Relaxed crystal structures

Sc4C3 (Pm-3m), relaxed in r2SCAN+rVV10:
{"group": "Pm-3m", "cell": {"a": 4.648}, "sites": [["Sc", "1a", 0, 0, 0], ["Sc", "3c", 0, 0.5, 0.5], ["C", "3d", 0.5, 0, 0]]}

Sc4C3 (I-43d), relaxed in PBEsol:
{"group": "I-43d", "cell": {"a": 7.132}, "sites": [["Sc", "16c", 0.0512, 0.0512, 0.0512], ["C", "12a", 0.375, 0, 0.25]]}

Fe (P63/mmc), no spin, relaxed in r2SCAN+rVV10:
{"group": "P6_3/mmc", "cell": {"a": 2.427, "c": 3.836}, "sites": [["Fe", "2c", "1/3", "2/3", 0.25]]}

RuGa2 (Fm-3m), relaxed in r2SCAN+rVV10:
{"group": "Fm-3m", "cell": {"a": 5.818}, "sites": [["Ru", "4a", 0, 0, 0], ["Ga", "8c", 0.25, 0.25, 0.25]]}
